Relaxed structures from a DFT study of Ni(CH3CH(CH2)NCHCHNCH(CH3)CH3) adsorbed on Ni-terminated δ-Ni2Si(100) (axes b < a < c)

They can include metastable forms and reference structures, such as a clean host or a free molecule. Learned potentials proposed many of the starting structures, and made any amorphous part.

A slab (C8H15N2Ni73Si36), relaxed in rev-vdW-DF2 with the first 48 atoms held:
134
Lattice="13.1821 0 0 -5.6624 11.904 0 0 0 25" pbc="T T F"
Ni -0.02 1.707 6
Ni 10.021 3.691 6
Ni 6.881 5.675 6
Ni 3.74 7.659 6
Ni 0.599 9.643 6
Ni -2.542 11.627 6
Ni 4.464 1.849 6.646
Ni 1.323 3.833 6.646
Ni -1.818 5.817 6.646
Ni 8.223 7.801 6.646
Ni 5.083 9.785 6.646
Ni 1.942 11.769 6.646
Si 8.826 1.8 6.872
Si 5.686 3.784 6.872
Si 2.545 5.768 6.872
Si -0.596 7.752 6.872
Si -3.737 9.736 6.872
Si 6.305 11.72 6.872
Si 2.235 1.8 7.232
Si -0.905 3.784 7.232
Si 9.136 5.768 7.232
Si 5.995 7.752 7.232
Si 2.854 9.736 7.232
Si -0.286 11.72 7.232
Ni 11.055 1.849 7.459
Ni 7.914 3.833 7.459
Ni 4.773 5.817 7.459
Ni 1.632 7.801 7.459
Ni -1.508 9.785 7.459
Ni -4.649 11.769 7.459
Ni 6.571 1.707 8.104
Ni 3.43 3.691 8.104
Ni 0.289 5.675 8.104
Ni -2.851 7.659 8.104
Ni 7.19 9.643 8.104
Ni 4.049 11.627 8.104
Ni 3.47 0.277 8.508
Ni 0.33 2.261 8.508
Ni 10.371 4.245 8.508
Ni 7.23 6.229 8.508
Ni 4.09 8.213 8.508
Ni 0.949 10.197 8.508
Ni 12.169 0.135 9.154
Ni 9.028 2.119 9.154
Ni 5.887 4.103 9.154
Ni 2.747 6.087 9.154
Ni -0.394 8.071 9.154
Ni -3.535 10.055 9.154
Si 7.804 0.186 9.347
Si 4.661 2.167 9.348
Si -1.61 6.117 9.255
Si 8.417 8.126 9.328
Si 5.284 10.104 9.345
Si 1.526 4.149 9.362
Si 1.186 0.155 9.794
Si 11.234 2.143 9.76
Si 8.105 4.112 9.801
Si 4.947 6.093 9.784
Si 1.826 8.089 9.77
Si -1.343 10.066 9.786
Ni 5.558 0.103 9.923
Ni 2.411 2.089 9.922
Ni -0.714 4.052 9.942
Ni 9.324 6.067 9.864
Ni 6.177 8.043 9.913
Ni 3.042 10.034 9.923
Ni 6.884 2.232 10.528
Ni 3.741 4.199 10.534
Ni 7.519 10.148 10.522
Ni 10.066 0.281 10.556
Ni 0.658 6.17 10.566
Ni -2.559 8.17 10.579
Ni 6.906 5.728 11.03
Ni 3.794 7.712 11.027
Ni 0.616 9.687 11.032
Ni -2.502 11.681 11.03
Ni -0.076 1.739 11.106
Ni 10.088 3.677 11.138
Ni -1.773 5.787 11.431
Ni 4.444 1.825 11.577
Ni 1.255 3.823 11.61
Ni 8.241 7.798 11.574
Ni 5.066 9.759 11.574
Ni 1.918 11.721 11.577
Si -0.598 7.743 11.972
Si 9.023 5.762 12.109
Si 8.734 1.698 12.156
Si 2.204 1.793 12.234
Ni 7.88 3.782 12.236
Ni 4.752 5.781 12.21
Si 6.003 7.725 12.243
Ni 1.667 7.798 12.197
Ni -1.544 9.767 12.235
Si 6.278 11.627 12.19
Ni -4.635 11.704 12.204
Si 5.628 3.694 12.314
Si 2.495 5.678 12.273
Si -3.773 9.595 12.349
Si 2.855 9.726 12.262
Si -0.307 11.699 12.259
Si -0.929 3.696 12.384
Ni 10.968 1.728 12.464
Ni 6.54 1.646 12.895
Ni 3.394 3.644 12.892
Ni 0.26 5.802 12.944
Ni 7.163 9.602 12.883
Ni 4.013 11.555 12.928
Ni -2.714 7.489 13.009
Ni 10.451 4.91 13.525
N -1.122 3.866 14.228
H 0.338 1.402 14.365
C 10.767 1.813 14.467
N -2.154 6.462 14.57
H 9.798 2.302 14.661
C -0.237 4.91 14.686
C -0.739 6.217 14.752
H 10.746 0.824 14.96
H 8.839 8.077 15.026
C 11.887 2.656 15.076
H 0.697 4.627 15.18
H 8.324 6.382 15.221
C -0.004 1.875 15.297
H -0.182 6.992 15.294
H 0.81 2.507 15.683
C 8.915 7.194 15.678
C -2.82 6.766 15.877
H -0.185 1.078 16.035
H 11.536 3.022 16.063
H -2.256 7.615 16.315
H 9.866 4.728 16.436
H 8.464 7.442 16.649
C 10.437 5.58 16.842
H -1.71 5.256 17.018
H 9.997 5.856 17.811

A slab (C8H15N2Ni73Si36), relaxed in rev-vdW-DF2 with the first 48 atoms held:
134
Lattice="13.1821 0 0 -5.6624 11.904 0 0 0 25" pbc="T T F"
Ni -0.02 1.707 6
Ni 10.021 3.691 6
Ni 6.881 5.675 6
Ni 3.74 7.659 6
Ni 0.599 9.643 6
Ni -2.542 11.627 6
Ni 4.464 1.849 6.646
Ni 1.323 3.833 6.646
Ni -1.818 5.817 6.646
Ni 8.223 7.801 6.646
Ni 5.083 9.785 6.646
Ni 1.942 11.769 6.646
Si 8.826 1.8 6.872
Si 5.686 3.784 6.872
Si 2.545 5.768 6.872
Si -0.596 7.752 6.872
Si -3.737 9.736 6.872
Si 6.305 11.72 6.872
Si 2.235 1.8 7.232
Si -0.905 3.784 7.232
Si 9.136 5.768 7.232
Si 5.995 7.752 7.232
Si 2.854 9.736 7.232
Si -0.286 11.72 7.232
Ni 11.055 1.849 7.459
Ni 7.914 3.833 7.459
Ni 4.773 5.817 7.459
Ni 1.632 7.801 7.459
Ni -1.508 9.785 7.459
Ni -4.649 11.769 7.459
Ni 6.571 1.707 8.104
Ni 3.43 3.691 8.104
Ni 0.289 5.675 8.104
Ni -2.851 7.659 8.104
Ni 7.19 9.643 8.104
Ni 4.049 11.627 8.104
Ni 3.47 0.277 8.508
Ni 0.33 2.261 8.508
Ni 10.371 4.245 8.508
Ni 7.23 6.229 8.508
Ni 4.09 8.213 8.508
Ni 0.949 10.197 8.508
Ni 12.169 0.135 9.154
Ni 9.028 2.119 9.154
Ni 5.887 4.103 9.154
Ni 2.747 6.087 9.154
Ni -0.394 8.071 9.154
Ni -3.535 10.055 9.154
Si 7.805 0.184 9.345
Si 4.672 2.163 9.338
Si 1.507 4.147 9.251
Si 5.287 10.102 9.348
Si -1.624 6.137 9.362
Si 8.427 8.116 9.357
Si 1.182 0.155 9.801
Si 11.241 2.136 9.765
Si 8.1 4.115 9.794
Si 4.96 6.089 9.784
Si 1.81 8.1 9.768
Si -1.335 10.062 9.782
Ni 5.559 0.106 9.918
Ni 2.423 2.095 9.874
Ni -0.742 4.073 9.931
Ni 9.32 6.05 9.934
Ni 6.179 8.042 9.926
Ni 3.043 10.033 9.925
Ni 10.063 0.271 10.547
Ni 6.883 2.224 10.523
Ni -2.528 8.16 10.537
Ni 7.53 10.154 10.534
Ni 3.769 4.176 10.565
Ni 0.579 6.223 10.563
Ni 6.916 5.736 11.028
Ni 3.778 7.699 11.03
Ni 0.62 9.715 11.027
Ni -2.51 11.674 11.03
Ni -0.057 1.755 11.133
Ni 10.071 3.679 11.094
Ni 1.279 3.859 11.431
Ni 4.45 1.867 11.59
Ni -1.794 5.754 11.61
Ni 8.212 7.765 11.587
Ni 5.056 9.751 11.579
Ni 1.921 11.742 11.575
Si 2.543 5.771 11.948
Si 2.276 1.69 12.124
Si 8.747 1.743 12.159
Ni 7.848 3.822 12.21
Ni 4.776 5.776 12.227
Ni 1.621 7.838 12.194
Ni -1.534 9.757 12.21
Si 6.253 11.598 12.19
Ni -4.682 11.715 12.25
Si -0.939 3.726 12.347
Si 9.153 5.726 12.262
Si -0.651 7.677 12.263
Si 5.984 7.726 12.261
Si -3.795 9.643 12.313
Si 2.851 9.737 12.264
Si -0.316 11.718 12.25
Ni 10.974 1.735 12.418
Si 5.573 3.688 12.374
Ni 6.547 1.665 12.89
Ni 0.423 5.722 12.935
Ni -2.872 7.605 12.895
Ni 7.15 9.586 12.902
Ni 4 11.574 12.92
Ni 3.211 3.749 12.98
Ni 0.89 2.611 13.543
N -0.749 3.641 14.217
C 10.924 1.743 14.415
N 2.051 3.84 14.536
H 10.378 3.826 14.651
C -0.181 4.883 14.67
H 11.725 1.068 14.76
C 1.214 4.991 14.761
H 9.973 1.397 14.857
C 11.219 3.149 14.92
H -0.843 5.612 15.151
H 1.656 5.837 15.296
H 3.431 2.537 15.363
H 4.348 4.88 15.528
C 2.801 3.36 15.743
C 3.722 4.439 16.318
H 1.256 1.972 16.39
C 11.378 3.156 16.442
H -1.021 2.451 16.756
C 1.86 2.792 16.805
H -1.556 4.155 16.831
H 3.156 5.242 16.813
H 10.429 2.844 16.901
H 4.382 3.989 17.074
H 1.182 3.569 17.188
H 2.442 2.398 17.652

A slab (C8H15N2Ni73Si36), relaxed in rev-vdW-DF2 with the first 48 atoms held:
134
Lattice="13.1821 0 0 -5.6624 11.904 0 0 0 25" pbc="T T F"
Ni -0.02 1.707 6
Ni 10.021 3.691 6
Ni 6.881 5.675 6
Ni 3.74 7.659 6
Ni 0.599 9.643 6
Ni -2.542 11.627 6
Ni 4.464 1.849 6.646
Ni 1.323 3.833 6.646
Ni -1.818 5.817 6.646
Ni 8.223 7.801 6.646
Ni 5.083 9.785 6.646
Ni 1.942 11.769 6.646
Si 8.826 1.8 6.872
Si 5.686 3.784 6.872
Si 2.545 5.768 6.872
Si -0.596 7.752 6.872
Si -3.737 9.736 6.872
Si 6.305 11.72 6.872
Si 2.235 1.8 7.232
Si -0.905 3.784 7.232
Si 9.136 5.768 7.232
Si 5.995 7.752 7.232
Si 2.854 9.736 7.232
Si -0.286 11.72 7.232
Ni 11.055 1.849 7.459
Ni 7.914 3.833 7.459
Ni 4.773 5.817 7.459
Ni 1.632 7.801 7.459
Ni -1.508 9.785 7.459
Ni -4.649 11.769 7.459
Ni 6.571 1.707 8.104
Ni 3.43 3.691 8.104
Ni 0.289 5.675 8.104
Ni -2.851 7.659 8.104
Ni 7.19 9.643 8.104
Ni 4.049 11.627 8.104
Ni 3.47 0.277 8.508
Ni 0.33 2.261 8.508
Ni 10.371 4.245 8.508
Ni 7.23 6.229 8.508
Ni 4.09 8.213 8.508
Ni 0.949 10.197 8.508
Ni 12.169 0.135 9.154
Ni 9.028 2.119 9.154
Ni 5.887 4.103 9.154
Ni 2.747 6.087 9.154
Ni -0.394 8.071 9.154
Ni -3.535 10.055 9.154
Si 7.793 0.16 9.246
Si 4.652 2.172 9.329
Si 1.512 4.157 9.37
Si -1.625 6.142 9.364
Si 8.437 8.108 9.375
Si 5.292 10.082 9.356
Si 1.197 0.142 9.775
Si 11.253 2.157 9.751
Si 8.101 4.14 9.755
Si 4.963 6.105 9.791
Si 1.809 8.078 9.791
Si -1.327 10.07 9.788
Ni 5.553 0.116 9.898
Ni 2.423 2.097 9.913
Ni 6.189 8.036 9.931
Ni 3.035 10.018 9.908
Ni -0.73 4.092 9.954
Ni 9.321 6.049 10.007
Ni 10.083 0.163 10.532
Ni 3.735 4.22 10.521
Ni -2.531 8.184 10.539
Ni 7.525 10.136 10.534
Ni 6.846 2.286 10.568
Ni 0.613 6.207 10.553
Ni 0.084 1.783 10.973
Ni 3.785 7.737 11.03
Ni -2.52 11.682 11.041
Ni 10.023 3.771 11.113
Ni 6.935 5.666 11.09
Ni 0.636 9.694 11.06
Ni 1.904 11.767 11.459
Ni 4.46 1.803 11.569
Ni 1.283 3.818 11.606
Ni -1.834 5.849 11.604
Ni 8.223 7.743 11.619
Ni 5.023 9.786 11.62
Si 8.82 1.759 11.67
Ni 11.173 1.784 12.091
Si 5.591 3.721 12.116
Si 2.227 1.787 12.247
Ni 4.727 5.813 12.196
Si 5.991 7.739 12.249
Ni 1.651 7.797 12.23
Ni -1.518 9.78 12.21
Si -0.292 11.7 12.24
Ni -4.692 11.756 12.198
Si -0.957 3.816 12.312
Si 2.476 5.691 12.31
Si -0.604 7.704 12.331
Si -3.794 9.688 12.282
Si 2.833 9.803 12.257
Si 6.238 11.594 12.252
Ni 7.838 3.755 12.409
Si 9.136 5.733 12.476
Ni 3.407 3.649 12.874
Ni 0.264 5.658 12.928
Ni -2.829 7.717 12.889
Ni 7.165 9.597 12.892
Ni 6.592 1.61 12.975
Ni 3.917 11.798 12.996
Ni 9.586 2.469 13.638
N 8.094 3.476 14.338
C 9.304 5.584 14.443
H 6.465 5.769 14.351
N 9.014 0.876 14.591
H 10.288 5.103 14.578
C 7.591 1.144 14.736
C 7.164 2.49 14.762
H 9.358 6.576 14.932
C 8.222 4.736 15.121
H 5.386 10.99 15.145
H 7.009 0.375 15.257
H 11.698 0.74 15.301
H 6.252 2.797 15.286
C 6.906 5.482 15.317
C 5.372 11.897 15.767
C 9.624 0.54 15.917
H 6.165 4.882 15.867
H 7.089 6.398 15.9
H 8.597 4.439 16.123
H 3.319 11.649 16.346
H 10.262 2.539 16.472
H 5.779 11.644 16.757
C 9.613 1.74 16.868
H 8.602 2.146 17.009
H 10 1.442 17.853

A slab (C8H15N2Ni73Si36), relaxed in rev-vdW-DF2 with the first 48 atoms held:
134
Lattice="13.1821 0 0 -5.6624 11.904 0 0 0 25" pbc="T T F"
Ni -0.02 1.707 6
Ni 10.021 3.691 6
Ni 6.881 5.675 6
Ni 3.74 7.659 6
Ni 0.599 9.643 6
Ni -2.542 11.627 6
Ni 4.464 1.849 6.646
Ni 1.323 3.833 6.646
Ni -1.818 5.817 6.646
Ni 8.223 7.801 6.646
Ni 5.083 9.785 6.646
Ni 1.942 11.769 6.646
Si 8.826 1.8 6.872
Si 5.686 3.784 6.872
Si 2.545 5.768 6.872
Si -0.596 7.752 6.872
Si -3.737 9.736 6.872
Si 6.305 11.72 6.872
Si 2.235 1.8 7.232
Si -0.905 3.784 7.232
Si 9.136 5.768 7.232
Si 5.995 7.752 7.232
Si 2.854 9.736 7.232
Si -0.286 11.72 7.232
Ni 11.055 1.849 7.459
Ni 7.914 3.833 7.459
Ni 4.773 5.817 7.459
Ni 1.632 7.801 7.459
Ni -1.508 9.785 7.459
Ni -4.649 11.769 7.459
Ni 6.571 1.707 8.104
Ni 3.43 3.691 8.104
Ni 0.289 5.675 8.104
Ni -2.851 7.659 8.104
Ni 7.19 9.643 8.104
Ni 4.049 11.627 8.104
Ni 3.47 0.277 8.508
Ni 0.33 2.261 8.508
Ni 10.371 4.245 8.508
Ni 7.23 6.229 8.508
Ni 4.09 8.213 8.508
Ni 0.949 10.197 8.508
Ni 12.169 0.135 9.154
Ni 9.028 2.119 9.154
Ni 5.887 4.103 9.154
Ni 2.747 6.087 9.154
Ni -0.394 8.071 9.154
Ni -3.535 10.055 9.154
Si 7.809 0.175 9.336
Si 4.664 2.163 9.325
Si -1.613 6.137 9.338
Si 8.425 8.125 9.348
Si 1.515 4.152 9.377
Si 5.293 10.113 9.39
Si 1.179 0.141 9.801
Si 11.231 2.118 9.77
Si 8.107 4.117 9.781
Si 4.951 6.101 9.783
Si 1.811 8.072 9.792
Si -1.333 10.068 9.792
Ni 5.561 0.099 9.91
Ni 2.423 2.087 9.92
Ni -0.736 4.081 9.948
Ni 9.324 6.06 9.907
Ni 6.182 8.048 9.929
Ni 3.041 10.012 9.924
Ni 10.001 0.216 10.515
Ni 6.897 2.22 10.521
Ni 3.727 4.197 10.548
Ni -2.526 8.176 10.531
Ni 0.615 6.181 10.576
Ni 7.533 10.16 10.559
Ni 0.022 1.774 10.971
Ni 6.926 5.727 11.031
Ni 3.797 7.731 11.034
Ni 0.631 9.684 11.036
Ni 10.096 3.723 11.066
Ni -2.541 11.679 11.057
Ni 4.454 1.81 11.547
Ni 1.268 3.809 11.607
Ni -1.805 5.832 11.573
Ni 8.221 7.781 11.574
Ni 5.099 9.783 11.633
Ni 1.926 11.732 11.565
Ni 11.084 1.703 12.139
Si 8.809 1.719 12.198
Si 2.218 1.782 12.241
Si 5.668 3.717 12.156
Ni 7.919 3.803 12.198
Ni 4.764 5.794 12.19
Si 9.151 5.756 12.224
Ni 1.647 7.773 12.207
Ni -1.523 9.756 12.208
Si -0.293 11.695 12.237
Si 2.513 5.664 12.263
Si -0.621 7.686 12.323
Si 6.004 7.73 12.258
Si -3.783 9.688 12.272
Si 2.852 9.721 12.257
Ni -4.71 11.761 12.278
Si -1.05 3.81 12.366
Si 6.265 11.596 12.601
Ni 6.571 1.667 12.859
Ni 3.496 3.599 12.946
Ni -2.874 7.639 12.891
Ni 3.998 11.59 12.914
Ni 0.327 5.671 12.991
Ni 7.199 9.559 12.952
Ni 0.257 2.11 13.462
N -1.073 3.582 14.153
H 10.313 2.586 14.357
C -0.155 4.612 14.68
C 3.768 3.064 14.818
H 9.984 5.081 14.844
H 4.721 2.523 14.937
N 1.327 2.775 14.943
H 2.69 1.214 15.013
C 10.985 3.144 15.033
C 1.014 4.008 15.249
H 3.862 4.048 15.315
H -0.639 5.388 15.29
C 2.63 2.242 15.409
C 10.204 4.325 15.612
H 11.945 1.306 15.705
H 1.667 4.607 15.899
H 9.245 3.961 16.009
C 11.455 2.195 16.132
H 10.744 4.81 16.439
H 10.591 1.864 16.727
H -1.015 2.69 16.809
C 2.68 2.155 16.939
H 1.838 1.557 17.321
H 3.618 1.676 17.253
H 2.639 3.153 17.401
